Relaxed surfaces of Ti4NGa2 (P4/mmm)

Miller indices refer to the conventional cell with roughly a = 2.9 Å, c = 11.5 Å. A slab's termination, or an adsorbate's site, needn't be the most stable one. Unless it was free, the lattice is the bulk crystal's, which may come from another functional.

A (110) slab (10 Ga, 5 N and 20 Ti atoms), relaxed in r2SCAN:
35
Lattice="4.1231 0 0 0 11.7078 0 0 0 22.9462" pbc="T T F"
N 2.062 0 7.128
Ga 0 3.962 7.289
Ga 0 7.746 7.289
Ti 0 0 7.45
Ti 2.062 2.066 7.419
Ti 2.062 9.642 7.419
Ti 2.062 5.854 7.451
N 0 0 9.429
Ti 2.062 0 9.392
Ti 0 2.067 9.413
Ga 2.062 3.966 9.396
Ga 2.062 7.742 9.396
Ti 0 9.641 9.413
Ti 0 5.854 9.46
Ti 0 0 11.473
N 2.062 0 11.473
Ti 2.062 2.084 11.473
Ga 0 3.962 11.473
Ti 2.062 5.854 11.473
Ga 0 7.745 11.473
Ti 2.062 9.624 11.473
N 0 0 13.517
Ti 0 2.067 13.534
Ti 0 5.854 13.486
Ti 0 9.641 13.534
Ti 2.062 0 13.554
Ga 2.062 3.966 13.551
Ga 2.062 7.742 13.551
Ti 0 0 15.496
Ti 2.062 2.066 15.527
Ti 2.062 5.854 15.495
Ti 2.062 9.642 15.527
Ga 0 3.962 15.657
Ga 0 7.746 15.657
N 2.062 0 15.819

A (001) slab (2 Ga, 1 N and 4 Ti atoms), relaxed in r2SCAN with the first 2 atoms held:
7
Lattice="2.9155 0 0 0 2.9155 0 0 0 24.5092" pbc="T T F"
Ga 0 0 11.107
Ti 1.458 1.458 13.006
Ga 0 0 7.49
Ti 1.458 1.458 9.205
N 1.458 1.458 14.99
Ti 0 0 15.194
Ti 1.458 1.458 17.104

A (111) slab (24 Ga, 12 N and 48 Ti atoms), relaxed in r2SCAN:
84
Lattice="8.2462 0 0 2.0615 11.8879 0 0 0 26.8819" pbc="T T F"
Ti 8.246 5.418 7.634
Ga 1.908 7.237 7.75
Ga 6.333 7.226 7.752
Ti 4.13 9.166 8.112
Ti 8.236 9.18 8.103
N 4.125 11.229 8.15
N 8.245 11.264 8.151
Ti 2.059 11.186 8.48
Ti 6.187 11.198 8.481
Ti 2.052 1.323 8.782
Ti 6.196 1.339 8.787
Ga 4.12 3.123 8.916
Ga 8.253 3.136 8.909
Ti 2.109 4.993 9.391
Ti 6.138 4.988 9.393
Ga 4.124 6.862 9.576
Ga 8.245 6.9 9.776
Ti 2.079 8.795 10.039
Ti 6.167 8.799 10.039
N 2.061 10.845 10.421
Ti 4.123 10.84 10.384
N 6.186 10.847 10.423
Ti 8.247 10.844 10.386
Ti 4.119 0.993 10.779
Ti 8.251 0.997 10.759
Ga 2.064 2.834 11.081
Ga 6.183 2.832 11.086
Ti 8.247 4.637 11.415
Ti 4.122 4.693 11.401
Ga 2.051 6.535 11.718
Ga 6.195 6.533 11.72
Ti 4.125 8.405 12.041
Ti 8.243 8.435 12.071
Ti 2.065 10.467 12.417
N 4.123 10.46 12.423
Ti 6.181 10.473 12.422
N 8.246 10.481 12.429
Ti 2.062 0.62 12.822
Ti 6.185 0.627 12.822
Ga 4.121 2.493 13.13
Ga 8.249 2.478 13.149
Ti 2.044 4.338 13.44
Ti 6.202 4.333 13.441
Ga 8.243 6.193 13.733
Ga 4.126 6.178 13.751
Ti 2.061 8.044 14.06
Ti 6.185 8.051 14.06
N 2.062 10.077 14.453
Ti 4.127 10.085 14.46
N 6.184 10.098 14.459
Ti 8.243 10.091 14.465
Ti 8.249 0.236 14.811
Ti 4.121 0.266 14.841
Ga 2.052 2.137 15.162
Ga 6.195 2.135 15.164
Ti 4.124 3.977 15.481
Ti 8.245 4.034 15.467
Ga 2.063 5.839 15.796
Ga 6.182 5.837 15.801
Ti 4.127 7.678 16.103
Ti 8.241 7.673 16.123
Ti 2.061 9.715 16.496
N 4.122 9.711 16.459
Ti 6.185 9.718 16.498
N 8.247 9.713 16.461
Ti 4.141 11.76 16.843
Ti 8.229 11.764 16.843
Ga 8.248 1.77 17.106
Ga 4.122 1.808 17.306
Ti 2.108 3.682 17.489
Ti 6.137 3.677 17.491
Ga 4.126 5.547 17.966
Ga 8.239 5.534 17.973
Ti 2.05 7.332 18.095
Ti 6.195 7.348 18.1
Ti 4.12 9.36 18.401
Ti 8.249 9.373 18.402
N 2.063 9.295 18.73
N 6.183 9.329 18.732
Ti 2.071 11.378 18.779
Ti 6.178 11.392 18.77
Ga 1.913 1.444 19.13
Ga 6.339 1.434 19.132
Ti 8.247 3.252 19.248

A (102) slab (16 Ga, 8 N and 32 Ti atoms), relaxed in r2SCAN:
56
Lattice="5.8309 0 0 0 13.0795 0 0 0 25.1389" pbc="T T F"
Ti 0 12.862 7.435
Ti 1.402 10.379 7.858
Ti 4.429 10.379 7.858
Ga 2.915 8.035 8.14
Ga 0 7.999 8.185
N 1.468 12.382 8.496
N 4.362 12.382 8.496
Ti 1.465 5.829 8.874
Ti 4.366 5.829 8.874
Ga 0 3.481 9.055
Ga 2.915 3.463 9.07
Ti 1.45 1.139 9.509
Ti 4.381 1.139 9.509
Ti 2.915 11.757 9.834
Ti 0 11.704 9.965
Ti 1.453 9.253 10.35
Ti 4.378 9.253 10.35
Ga 0 6.918 10.899
Ga 2.915 6.922 10.902
N 1.469 11.117 11.253
N 4.361 11.117 11.253
Ti 1.46 4.599 11.351
Ti 4.371 4.599 11.351
Ga 0 2.248 11.628
Ga 2.915 2.248 11.624
Ti 1.455 12.987 12.105
Ti 4.376 12.987 12.105
Ti 0 10.475 12.585
Ti 2.915 10.485 12.554
Ti 1.46 7.973 13.034
Ti 4.371 7.973 13.034
Ga 0 5.632 13.515
Ga 2.915 5.632 13.511
Ti 1.456 3.282 13.788
Ti 4.375 3.282 13.788
N 1.446 9.843 13.886
N 4.385 9.843 13.886
Ga 0 0.959 14.237
Ga 2.915 0.962 14.24
Ti 1.463 11.707 14.789
Ti 4.368 11.707 14.789
Ti 2.915 9.256 15.174
Ti 0 9.203 15.305
Ti 1.466 6.742 15.63
Ti 4.365 6.742 15.63
Ga 0 4.417 16.068
Ga 2.915 4.399 16.084
Ti 1.45 2.052 16.265
Ti 4.381 2.052 16.265
N 1.447 8.578 16.643
N 4.384 8.578 16.643
Ga 0 12.925 16.999
Ga 2.915 12.961 16.954
Ti 1.513 10.581 17.281
Ti 4.317 10.581 17.281
Ti 2.915 8.098 17.704
